Relaxed structures: I4/mmm SnF4(001) on Cmcm Sr2Ta2O7(010)

4 cells of SnF4(001) on 3 of Sr2Ta2O7(010), with [110] along [001]; the film is strained by +3.2% and −1.0% in the plane and −0.1% along its normal. The learned potential PET-MAD placed the film on the substrate, for up to three pairs of terminations. DFT then relaxed up to 6 Å on each side of the interface, with the rest of the substrate held and the rest of the film rigid, and the same atoms of each slab alone.

The interface (80 F, 84 O, 20 Sn, 24 Sr and 24 Ta atoms), relaxed in r2SCAN+rVV10:
232
Lattice="0 5.6893 0 -11.8646 0 0 0 0 60.48" pbc="T T F"
O -9.886 2.858 7.108
O -5.931 2.858 7.108
O -1.976 2.858 7.108
O -9.887 5.657 7.12
O -5.932 5.657 7.12
O -1.977 5.657 7.12
Sr -7.91 4.257 7.613
Sr -3.955 4.257 7.613
Sr 0 4.257 7.613
Ta -9.885 1.418 8.226
Ta -5.931 1.418 8.226
Ta -1.976 1.418 8.226
O -7.909 1.422 8.589
O -3.954 1.422 8.589
O 0 1.422 8.589
O -9.89 2.824 9.948
O -5.935 2.824 9.948
O -1.98 2.824 9.948
O -9.888 0.03 9.957
O -5.933 0.03 9.957
O -1.978 0.03 9.957
Sr -11.859 1.424 11.193
Sr -7.904 1.424 11.193
Sr -3.95 1.424 11.193
Ta -9.882 4.268 11.181
Ta -5.928 4.268 11.181
Ta -1.973 4.268 11.181
O -7.91 4.267 11.389
O -3.955 4.267 11.389
O 0 4.267 11.389
O -9.887 0 12.671
O -5.932 0 12.671
O -1.977 0 12.671
O -9.887 2.845 12.671
O -5.932 2.845 12.671
O -1.977 2.845 12.671
O -7.91 1.422 13.952
O -3.955 1.422 13.952
O 0 1.422 13.952
Sr -7.91 4.267 14.125
Sr -3.955 4.267 14.125
Sr 0 4.267 14.125
Ta -9.887 1.422 14.167
Ta -5.932 1.422 14.167
Ta -1.977 1.422 14.167
O -9.887 2.893 15.376
O -5.932 2.893 15.376
O -1.977 2.893 15.376
O -9.887 5.641 15.376
O -5.932 5.641 15.376
O -1.977 5.641 15.376
O -7.91 4.267 16.735
O -3.955 4.267 16.735
O 0 4.267 16.735
Ta -9.887 4.267 17.021
Ta -5.932 4.267 17.021
Ta -1.977 4.267 17.021
O -9.887 2.907 18.293
O -5.932 2.907 18.293
O -1.977 2.907 18.293
O -9.887 5.627 18.293
O -5.932 5.627 18.293
O -1.977 5.627 18.293
Sr -7.91 1.422 18.459
Sr -3.955 1.422 18.459
Sr 0 1.422 18.459
Sr -9.887 4.267 20.475
Sr -5.932 4.267 20.475
Sr -1.977 4.267 20.475
O -7.91 0.062 20.641
O -3.955 0.062 20.641
O 0 0.062 20.641
O -7.91 2.783 20.641
O -3.955 2.783 20.641
O 0 2.783 20.641
Ta -7.91 1.422 21.912
Ta -3.955 1.422 21.912
Ta 0 1.422 21.912
O -9.887 1.422 22.199
O -5.932 1.422 22.199
O -1.977 1.422 22.199
O -7.91 0.048 23.558
O -3.955 0.048 23.558
O 0 0.048 23.558
O -7.91 2.796 23.558
O -3.955 2.796 23.558
O 0 2.796 23.558
Sr -9.887 1.422 24.808
Sr -5.932 1.422 24.808
Sr -1.977 1.422 24.808
Ta -7.91 4.267 24.766
Ta -3.955 4.267 24.766
Ta 0 4.267 24.766
O -9.887 4.267 24.982
O -5.932 4.267 24.982
O -1.977 4.267 24.982
O -7.91 0 26.263
O -3.955 0 26.263
O 0 0 26.263
O -7.91 2.845 26.263
O -3.955 2.845 26.263
O 0 2.845 26.263
O -9.888 1.478 27.55
O -5.932 1.425 27.55
O -1.976 1.365 27.55
Sr -9.886 4.24 27.74
Sr -5.932 4.267 27.737
Sr -1.978 4.295 27.74
Ta -7.909 1.414 27.773
Ta -3.955 1.432 27.773
Ta 0 1.423 27.764
O -3.891 2.949 28.916
O -7.967 5.582 28.912
O -3.989 0.005 29.013
O -7.881 2.837 29.018
O -0.091 2.889 28.971
O -11.773 5.646 28.971
O -5.932 4.257 30.331
O -9.883 4.021 30.376
O -1.98 4.524 30.376
Ta -7.894 4.271 30.675
Ta -3.969 4.269 30.675
Ta 0.001 4.271 30.676
O -7.977 0.122 31.667
Sr -1.973 1.202 31.661
Sr -9.889 1.65 31.662
O -3.875 2.736 31.678
O -0.181 2.854 31.825
O -11.681 5.686 31.827
O -7.827 2.985 31.993
O -4.045 5.564 31.984
Sr -5.931 1.437 32.084
F -1.611 0.193 34.129
F -10.266 2.679 34.13
F -7.184 0.254 34.272
F -4.695 2.62 34.274
F -0.006 4.282 35.831
F -8.892 4.304 35.897
F -2.986 4.26 35.898
Sn -1.499 0.013 36.01
F -0.007 1.437 35.979
Sn -10.379 2.86 36.01
Sn -7.41 0.024 36.14
F -8.903 1.424 36.07
F -2.974 1.45 36.069
Sn -4.468 2.85 36.142
F -5.939 4.282 36.057
F -5.938 1.437 36.295
F -10.408 2.933 37.895
F -1.468 5.632 37.895
F -10.399 0.034 37.993
F -4.436 0.019 37.996
F -1.478 2.841 37.994
F -7.442 2.856 37.996
F -4.393 2.929 38.024
F -7.484 5.635 38.023
Sn -10.388 0.015 39.891
Sn -4.456 0.015 39.891
F -8.905 1.438 39.891
F -5.939 1.438 39.891
F -2.973 1.438 39.891
F -0.006 1.438 39.891
Sn -7.422 2.86 39.891
Sn -1.489 2.86 39.891
F -8.905 4.282 39.891
F -5.939 4.282 39.891
F -2.973 4.282 39.891
F -0.006 4.282 39.891
F -10.388 0.015 41.788
F -7.422 0.015 41.791
F -4.456 0.015 41.788
F -1.489 0.015 41.791
F -10.388 2.86 41.791
F -7.422 2.86 41.788
F -4.456 2.86 41.791
F -1.489 2.86 41.788
Sn -7.422 0.015 43.688
Sn -1.489 0.015 43.688
F -8.905 1.438 43.688
F -5.939 1.438 43.688
F -2.973 1.438 43.688
F -0.006 1.438 43.688
Sn -10.388 2.86 43.688
Sn -4.456 2.86 43.688
F -8.905 4.282 43.688
F -5.939 4.282 43.688
F -2.973 4.282 43.688
F -0.006 4.282 43.688
F -10.388 0.015 45.589
F -7.422 0.015 45.586
F -4.456 0.015 45.589
F -1.489 0.015 45.586
F -10.388 2.86 45.586
F -7.422 2.86 45.589
F -4.456 2.86 45.586
F -1.489 2.86 45.589
Sn -10.388 0.015 47.486
Sn -4.456 0.015 47.486
F -8.905 1.438 47.486
F -5.939 1.438 47.486
F -2.973 1.438 47.486
F -0.006 1.438 47.486
Sn -7.422 2.86 47.486
Sn -1.489 2.86 47.486
F -8.905 4.282 47.486
F -5.939 4.282 47.486
F -2.973 4.282 47.486
F -0.006 4.282 47.486
F -10.39 0.017 49.375
F -4.457 0.017 49.375
F -7.423 2.861 49.375
F -1.491 2.861 49.375
F -7.424 0.016 49.518
F -1.491 0.016 49.518
F -10.39 2.861 49.518
F -4.458 2.861 49.518
Sn -7.42 0.009 51.406
Sn -1.488 0.009 51.406
F -8.904 1.433 51.418
F -5.938 1.432 51.419
F -2.972 1.433 51.418
F -0.005 1.432 51.419
Sn -10.386 2.854 51.406
Sn -4.454 2.854 51.406
F -8.904 4.277 51.419
F -5.938 4.278 51.418
F -2.972 4.277 51.419
F -0.005 4.278 51.418
F -7.424 0.012 53.281
F -1.492 0.012 53.281
F -10.39 2.857 53.281
F -4.458 2.857 53.281

The strained slab of I4/mmm SnF4(001) alone (80 F and 20 Sn atoms), relaxed in r2SCAN+rVV10:
100
Lattice="0 5.6893 0 -11.8646 0 0 0 0 33.6" pbc="T T F"
F -7.419 0.015 7.256
F -1.486 0.015 7.256
F -10.383 2.861 7.257
F -4.451 2.86 7.259
Sn -7.417 0.015 9.126
Sn -1.484 0.016 9.126
F -8.899 1.439 9.109
F -5.933 1.437 9.111
F -2.967 1.438 9.11
F -0.001 1.438 9.11
Sn -10.383 2.86 9.126
Sn -4.45 2.86 9.128
F -8.898 4.281 9.107
F -5.934 4.282 9.11
F -2.966 4.281 9.108
F -0.002 4.282 9.109
F -7.418 0.019 11.012
F -1.486 0.018 11.012
F -10.385 2.862 11.014
F -4.452 2.864 11.015
F -10.382 0.019 11.117
F -4.45 0.018 11.117
F -7.419 2.865 11.116
F -1.486 2.866 11.116
Sn -10.384 0.018 13.003
Sn -4.452 0.018 13.003
F -8.901 1.441 13.003
F -5.935 1.441 13.003
F -2.969 1.441 13.003
F -0.003 1.441 13.003
Sn -7.418 2.863 13.003
Sn -1.486 2.863 13.003
F -8.901 4.285 13.003
F -5.935 4.285 13.003
F -2.969 4.285 13.003
F -0.003 4.285 13.003
F -10.384 0.018 14.9
F -7.418 0.018 14.903
F -4.452 0.018 14.9
F -1.486 0.018 14.903
F -10.384 2.863 14.903
F -7.418 2.863 14.9
F -4.452 2.863 14.903
F -1.486 2.863 14.9
Sn -7.418 0.018 16.8
Sn -1.486 0.018 16.8
F -8.901 1.441 16.8
F -5.935 1.441 16.8
F -2.969 1.441 16.8
F -0.003 1.441 16.8
Sn -10.384 2.863 16.8
Sn -4.452 2.863 16.8
F -8.901 4.285 16.8
F -5.935 4.285 16.8
F -2.969 4.285 16.8
F -0.003 4.285 16.8
F -10.384 0.018 18.7
F -7.418 0.018 18.698
F -4.452 0.018 18.7
F -1.486 0.018 18.698
F -10.384 2.863 18.698
F -7.418 2.863 18.7
F -4.452 2.863 18.698
F -1.486 2.863 18.7
Sn -10.384 0.018 20.598
Sn -4.452 0.018 20.598
F -8.901 1.441 20.598
F -5.935 1.441 20.598
F -2.969 1.441 20.598
F -0.003 1.441 20.598
Sn -7.418 2.863 20.598
Sn -1.486 2.863 20.598
F -8.901 4.285 20.598
F -5.935 4.285 20.598
F -2.969 4.285 20.598
F -0.003 4.285 20.598
F -10.386 0.02 22.486
F -4.454 0.02 22.486
F -7.42 2.864 22.486
F -1.488 2.864 22.486
F -7.42 0.019 22.63
F -1.488 0.019 22.63
F -10.386 2.864 22.63
F -4.454 2.864 22.63
Sn -7.417 0.013 24.517
Sn -1.484 0.013 24.517
F -8.9 1.436 24.53
F -5.934 1.435 24.531
F -2.968 1.436 24.53
F -0.002 1.435 24.531
Sn -10.383 2.857 24.517
Sn -4.45 2.857 24.517
F -8.9 4.28 24.531
F -5.934 4.281 24.53
F -2.968 4.28 24.531
F -0.002 4.281 24.53
F -7.421 0.015 26.393
F -1.488 0.015 26.393
F -10.387 2.86 26.393
F -4.455 2.86 26.393
